Relaxed structures from a DFT study of NH3 adsorbed on Ru(0001) precovered with 9.8 CH per nm²

They can include metastable forms and reference structures, such as a clean host or a free molecule. Learned potentials proposed many of the starting structures, and made any amorphous part.

A slab (C10H13NRu64), relaxed in rev-vdW-DF2 with the first 32 atoms held:
88
Lattice="10.8425 0 0 -5.4212 9.3898 0 0 0 22.5" pbc="T T F"
Ru 0 1.565 6
Ru 2.711 1.565 6
Ru 5.421 1.565 6
Ru 8.132 1.565 6
Ru -1.355 3.912 6
Ru 1.355 3.912 6
Ru 4.066 3.912 6
Ru 6.777 3.912 6
Ru -2.711 6.26 6
Ru 0 6.26 6
Ru 2.711 6.26 6
Ru 5.421 6.26 6
Ru -4.066 8.607 6
Ru -1.355 8.607 6
Ru 1.355 8.607 6
Ru 4.066 8.607 6
Ru 1.355 0.783 8.138
Ru 4.066 0.783 8.138
Ru 6.777 0.783 8.138
Ru 9.487 0.783 8.138
Ru 0 3.13 8.138
Ru 2.711 3.13 8.138
Ru 5.421 3.13 8.138
Ru 8.132 3.13 8.138
Ru -1.355 5.477 8.138
Ru 1.355 5.477 8.138
Ru 4.066 5.477 8.138
Ru 6.777 5.477 8.138
Ru -2.711 7.825 8.138
Ru 0 7.825 8.138
Ru 2.711 7.825 8.138
Ru 5.421 7.825 8.138
Ru 2.724 1.57 10.229
Ru 8.13 1.573 10.225
Ru 5.43 6.243 10.221
Ru -4.054 8.603 10.249
Ru 0 1.583 10.271
Ru 5.424 1.556 10.289
Ru -1.358 3.91 10.262
Ru 1.38 3.907 10.26
Ru 4.064 3.914 10.27
Ru 6.783 3.912 10.251
Ru 2.704 6.247 10.256
Ru -2.71 6.254 10.253
Ru 0.014 6.264 10.259
Ru -1.363 8.615 10.257
Ru 1.355 8.611 10.251
Ru 4.061 8.601 10.255
Ru -1.341 5.48 12.302
Ru 1.297 0.764 12.441
Ru 9.531 0.757 12.44
Ru 0.001 3.198 12.377
Ru 1.31 5.456 12.392
Ru -2.712 7.777 12.381
Ru 2.674 7.81 12.44
Ru 5.443 7.874 12.447
Ru 4.028 0.761 12.542
Ru 6.8 0.772 12.535
Ru 2.696 3.113 12.459
Ru 5.427 3.133 12.534
Ru 8.163 3.136 12.452
Ru 4.063 5.499 12.527
Ru 6.796 5.514 12.466
Ru -0.017 7.805 12.457
C 8.248 1.582 13.744
C 6.887 3.972 13.746
C 2.607 6.239 13.704
C -1.42 8.453 13.725
C 1.356 8.541 13.747
C 5.415 1.549 13.787
C 2.588 1.567 13.755
C 4.015 3.906 13.764
C 5.492 6.357 13.752
C 5.415 9.386 13.802
N 0 3.229 14.581
H 8.206 1.569 14.846
H 6.838 3.948 14.846
H 2.504 6.234 14.8
H -1.466 8.435 14.824
H 1.331 8.507 14.847
H 2.612 1.541 14.857
H 5.417 1.546 14.887
H -0.197 2.275 14.899
H 0.921 3.522 14.918
H -0.719 3.863 14.941
H 4.009 3.879 14.865
H 5.479 6.339 14.852
H 5.423 9.351 14.904

A slab (C10H13NRu64), relaxed in rev-vdW-DF2 with the first 32 atoms held:
88
Lattice="10.8425 0 0 -5.4212 9.3898 0 0 0 22.5" pbc="T T F"
Ru 0 1.565 6
Ru 2.711 1.565 6
Ru 5.421 1.565 6
Ru 8.132 1.565 6
Ru -1.355 3.912 6
Ru 1.355 3.912 6
Ru 4.066 3.912 6
Ru 6.777 3.912 6
Ru -2.711 6.26 6
Ru 0 6.26 6
Ru 2.711 6.26 6
Ru 5.421 6.26 6
Ru -4.066 8.607 6
Ru -1.355 8.607 6
Ru 1.355 8.607 6
Ru 4.066 8.607 6
Ru 1.355 0.783 8.138
Ru 4.066 0.783 8.138
Ru 6.777 0.783 8.138
Ru 9.487 0.783 8.138
Ru 0 3.13 8.138
Ru 2.711 3.13 8.138
Ru 5.421 3.13 8.138
Ru 8.132 3.13 8.138
Ru -1.355 5.477 8.138
Ru 1.355 5.477 8.138
Ru 4.066 5.477 8.138
Ru 6.777 5.477 8.138
Ru -2.711 7.825 8.138
Ru 0 7.825 8.138
Ru 2.711 7.825 8.138
Ru 5.421 7.825 8.138
Ru 2.727 1.571 10.233
Ru 8.121 1.569 10.237
Ru 5.424 6.237 10.225
Ru -2.711 6.261 10.237
Ru 2.713 6.26 10.237
Ru -4.054 8.605 10.25
Ru 0.004 1.575 10.268
Ru 5.421 1.558 10.283
Ru -1.356 3.911 10.276
Ru 1.359 3.903 10.275
Ru 4.066 3.919 10.252
Ru 6.779 3.916 10.258
Ru 0.002 6.25 10.271
Ru -1.367 8.602 10.269
Ru 1.368 8.606 10.273
Ru 4.061 8.602 10.253
Ru 1.307 0.76 12.44
Ru 9.541 0.759 12.435
Ru 0 3.152 12.374
Ru 1.385 5.448 12.384
Ru -1.386 5.452 12.383
Ru -2.711 7.795 12.384
Ru 2.715 7.792 12.386
Ru 5.425 7.869 12.442
Ru 4.041 0.768 12.539
Ru 6.802 0.766 12.539
Ru 2.699 3.136 12.459
Ru 5.421 3.136 12.534
Ru 8.149 3.134 12.459
Ru 4.039 5.507 12.474
Ru 6.806 5.508 12.475
Ru 0 7.792 12.523
C 2.591 1.581 13.748
C 8.258 1.576 13.746
C 0 6.088 13.678
C 5.425 6.348 13.732
C -1.445 8.513 13.737
C 1.451 8.51 13.736
C 5.426 1.559 13.79
C 3.984 3.969 13.756
C 6.866 3.967 13.755
C 5.419 9.376 13.801
N 0.002 3.143 14.578
H 2.623 1.56 14.85
H 8.225 1.555 14.848
H -0.001 6.069 14.781
H 5.424 6.294 14.831
H -1.523 8.464 14.834
H 1.526 8.46 14.834
H 5.425 1.557 14.891
H 0.004 2.17 14.897
H -0.837 3.619 14.919
H 0.842 3.621 14.915
H 4.027 3.948 14.856
H 6.822 3.944 14.855
H 5.417 9.336 14.903

A slab (C10H13NRu64), relaxed in rev-vdW-DF2 with the first 32 atoms held:
88
Lattice="10.8425 0 0 -5.4212 9.3898 0 0 0 22.5" pbc="T T F"
Ru 0 1.565 6
Ru 2.711 1.565 6
Ru 5.421 1.565 6
Ru 8.132 1.565 6
Ru -1.355 3.912 6
Ru 1.355 3.912 6
Ru 4.066 3.912 6
Ru 6.777 3.912 6
Ru -2.711 6.26 6
Ru 0 6.26 6
Ru 2.711 6.26 6
Ru 5.421 6.26 6
Ru -4.066 8.607 6
Ru -1.355 8.607 6
Ru 1.355 8.607 6
Ru 4.066 8.607 6
Ru 1.355 0.783 8.138
Ru 4.066 0.783 8.138
Ru 6.777 0.783 8.138
Ru 9.487 0.783 8.138
Ru 0 3.13 8.138
Ru 2.711 3.13 8.138
Ru 5.421 3.13 8.138
Ru 8.132 3.13 8.138
Ru -1.355 5.477 8.138
Ru 1.355 5.477 8.138
Ru 4.066 5.477 8.138
Ru 6.777 5.477 8.138
Ru -2.711 7.825 8.138
Ru 0 7.825 8.138
Ru 2.711 7.825 8.138
Ru 5.421 7.825 8.138
Ru 6.786 3.915 10.243
Ru 4.074 8.61 10.241
Ru 0.008 1.562 10.255
Ru 2.716 1.565 10.257
Ru 5.417 1.569 10.268
Ru 8.135 1.562 10.251
Ru -1.355 3.92 10.255
Ru 1.364 3.913 10.274
Ru 4.062 3.905 10.269
Ru -2.703 6.26 10.251
Ru 0.008 6.259 10.257
Ru 2.705 6.26 10.271
Ru 5.422 6.255 10.259
Ru -4.064 8.614 10.252
Ru -1.35 8.606 10.267
Ru 1.354 8.599 10.266
Ru -2.722 7.819 12.304
Ru 1.346 0.767 12.373
Ru 9.514 0.783 12.447
Ru -0.006 3.126 12.358
Ru 8.154 3.145 12.448
Ru -1.372 5.479 12.37
Ru 4.051 0.754 12.464
Ru 6.772 0.776 12.526
Ru 2.695 3.12 12.463
Ru 5.425 3.13 12.528
Ru 1.339 5.466 12.465
Ru 4.061 5.472 12.536
Ru 6.817 5.486 12.46
Ru -0.032 7.824 12.464
Ru 2.715 7.823 12.528
Ru 5.454 7.846 12.459
C 2.615 1.487 13.715
C 8.23 1.615 13.74
C 6.871 3.957 13.749
C -0.116 6.215 13.717
C 5.54 6.321 13.748
C 4.159 8.655 13.749
C 5.378 1.523 13.764
C 4.014 3.884 13.774
C 2.665 6.218 13.774
C 1.303 8.581 13.764
N 0.012 3.135 14.562
H 2.652 1.472 14.816
H 8.161 1.576 14.839
H 6.818 3.932 14.848
H -0.105 6.256 14.818
H 5.491 6.293 14.847
H 4.112 8.619 14.848
H 5.341 1.52 14.863
H -0.101 2.174 14.897
H 0.905 3.516 14.885
H -0.76 3.716 14.899
H 4.018 3.852 14.874
H 2.635 6.237 14.874
H 1.282 8.552 14.864

A slab (C10H10Ru64), relaxed in rev-vdW-DF2 with the first 32 atoms held:
84
Lattice="10.8425 0 0 -5.4212 9.3898 0 0 0 22.5" pbc="T T F"
Ru 0 1.565 6
Ru 2.711 1.565 6
Ru 5.421 1.565 6
Ru 8.132 1.565 6
Ru -1.355 3.912 6
Ru 1.355 3.912 6
Ru 4.066 3.912 6
Ru 6.777 3.912 6
Ru -2.711 6.26 6
Ru 0 6.26 6
Ru 2.711 6.26 6
Ru 5.421 6.26 6
Ru -4.066 8.607 6
Ru -1.355 8.607 6
Ru 1.355 8.607 6
Ru 4.066 8.607 6
Ru 1.355 0.783 8.138
Ru 4.066 0.783 8.138
Ru 6.777 0.783 8.138
Ru 9.487 0.783 8.138
Ru 0 3.13 8.138
Ru 2.711 3.13 8.138
Ru 5.421 3.13 8.138
Ru 8.132 3.13 8.138
Ru -1.355 5.477 8.138
Ru 1.355 5.477 8.138
Ru 4.066 5.477 8.138
Ru 6.777 5.477 8.138
Ru -2.711 7.825 8.138
Ru 0 7.825 8.138
Ru 2.711 7.825 8.138
Ru 5.421 7.825 8.138
Ru 2.728 1.575 10.232
Ru 8.127 1.576 10.226
Ru 6.784 3.913 10.25
Ru 5.431 6.245 10.22
Ru -4.053 8.6 10.248
Ru -0.001 1.58 10.264
Ru 5.425 1.555 10.291
Ru -1.355 3.908 10.259
Ru 1.379 3.906 10.26
Ru 4.062 3.915 10.272
Ru 2.707 6.25 10.254
Ru -2.71 6.257 10.253
Ru 0.016 6.268 10.271
Ru -1.363 8.615 10.259
Ru 1.356 8.612 10.253
Ru 4.061 8.598 10.254
Ru 0.003 3.194 12.324
Ru -1.337 5.459 12.313
Ru 1.291 0.764 12.444
Ru 9.536 0.755 12.439
Ru 1.292 5.428 12.409
Ru -2.71 7.776 12.385
Ru 2.673 7.807 12.442
Ru 4.025 0.762 12.547
Ru 6.803 0.772 12.541
Ru 2.678 3.115 12.476
Ru 5.426 3.13 12.533
Ru 8.178 3.14 12.466
Ru 4.064 5.495 12.526
Ru 6.794 5.511 12.465
Ru -0.019 7.81 12.456
Ru 5.443 7.872 12.451
C 8.269 1.585 13.749
C 6.882 3.968 13.744
C 2.607 6.235 13.695
C -1.423 8.454 13.728
C 1.356 8.539 13.75
C 10.835 0.003 13.805
C 5.416 1.548 13.793
C 2.571 1.569 13.762
C 4.017 3.902 13.764
C 5.493 6.354 13.753
H 8.256 1.585 14.849
H 6.85 3.949 14.844
H 2.473 6.201 14.787
H -1.47 8.428 14.827
H 1.327 8.496 14.849
H 10.836 0.01 14.904
H 5.416 1.55 14.893
H 2.575 1.563 14.862
H 3.993 3.873 14.863
H 5.482 6.33 14.853
